Relaxed surfaces of FeNi4 (I4/m)

Miller indices refer to the conventional cell with roughly a = 5.6 Å, c = 3.5 Å. A slab's termination, or an adsorbate's site, needn't be the most stable one. Unless it was free, the lattice is the bulk crystal's, which may come from another functional.

A (121) slab with O added as an adsorbate (Fe8Ni32O, net moment 44.2 μB), relaxed in RPBE with the first 20 atoms held:
41
Lattice="2.1914 6.3173 0 -8.7506 0 0 0 0 20.3374" pbc="T T F"
Ni -5.099 3.795 5.842
Ni -0.724 3.795 5.842
Fe -5.102 1.269 5.857
Fe -0.726 1.269 5.857
Ni -7.297 2.535 5.85
Ni -2.922 2.535 5.85
Ni -2.916 5.034 5.856
Ni 1.459 5.034 5.856
Ni -5.111 6.302 5.876
Ni -0.735 6.302 5.876
Ni -5.828 0.007 7.887
Ni -1.453 0.007 7.887
Ni -8.02 1.255 7.884
Ni -3.645 1.255 7.884
Ni -5.834 2.53 7.88
Ni -1.459 2.53 7.88
Fe -3.649 3.788 7.881
Fe 0.726 3.788 7.881
Ni -5.831 5.052 7.888
Ni -1.456 5.052 7.888
Ni 0.005 2.536 9.937
Ni -6.567 3.778 9.934
Ni -2.184 3.776 9.944
Ni -4.367 5.054 9.933
Fe -6.549 6.314 9.942
Fe -4.366 0.002 9.965
Ni -6.539 1.257 9.97
Ni -2.185 1.264 9.962
Ni -4.365 2.53 9.956
Ni -0.008 5.074 9.961
Ni -5.12 3.829 11.939
Ni -0.705 3.795 11.938
Ni -0.672 1.246 11.963
Fe -7.296 2.515 11.962
Ni -2.936 5.02 11.954
Ni 1.467 5.062 11.963
Ni -5.102 6.298 11.971
Ni -5.139 1.265 12.079
Fe -2.885 2.544 12.055
Ni -0.701 6.265 12.086
O -3.627 1.289 13.195

A (121) slab with O added as an adsorbate (Fe8Ni32O, net moment 44.4 μB), relaxed in RPBE with the first 20 atoms held:
41
Lattice="2.1914 6.3173 0 -8.7506 0 0 0 0 20.3374" pbc="T T F"
Ni -5.099 3.795 5.842
Ni -0.724 3.795 5.842
Fe -5.102 1.269 5.857
Fe -0.726 1.269 5.857
Ni -7.297 2.535 5.85
Ni -2.922 2.535 5.85
Ni -2.916 5.034 5.856
Ni 1.459 5.034 5.856
Ni -5.111 6.302 5.876
Ni -0.735 6.302 5.876
Ni -5.828 0.007 7.887
Ni -1.453 0.007 7.887
Ni -8.02 1.255 7.884
Ni -3.645 1.255 7.884
Ni -5.834 2.53 7.88
Ni -1.459 2.53 7.88
Fe -3.649 3.788 7.881
Fe 0.726 3.788 7.881
Ni -5.831 5.052 7.888
Ni -1.456 5.052 7.888
Fe -8.745 0.001 9.943
Ni -6.562 1.256 9.945
Ni -6.566 3.78 9.932
Ni -2.195 3.783 9.94
Ni -2.184 1.267 9.955
Ni -4.364 2.534 9.954
Ni -0.002 2.544 9.952
Ni 0 5.044 9.959
Ni -4.359 5.054 9.955
Fe -2.181 6.309 9.969
Ni -5.139 3.795 11.94
Ni -7.292 0.003 11.979
Ni -2.895 0.036 11.97
Ni -5.111 1.242 11.966
Ni -0.692 1.221 11.957
Fe -7.287 2.526 11.96
Ni 1.477 5.074 11.954
Fe -2.95 2.486 12.063
Ni -0.669 3.801 12.053
Ni -2.943 5.1 12.082
O -2.18 3.746 13.171
